Relaxed crystal structures

CsLuCdTe3 (Cmcm), relaxed in HSEsol:
{"group": "Cmcm", "cell": {"a": 4.426, "b": 16.824, "c": 11.583}, "sites": [["Cs", "4c", 0, 0.2499, 0.25], ["Lu", "4a", 0, 0, 0], ["Cd", "4c", 0, 0.5389, 0.25], ["Te", "4c", 0, 0.9352, 0.25], ["Te", "8f", 0, 0.3791, 0.5435]]}

CdPtF6 (R-3), relaxed in r2SCAN:
{"group": "R-3", "cell": {"a": 5.105, "c": 14.668}, "sites": [["Cd", "3a", 0, 0, 0], ["Pt", "3b", 0, 0, 0.5], ["F", "18f", -0.0114, 0.3019, 0.578]]}
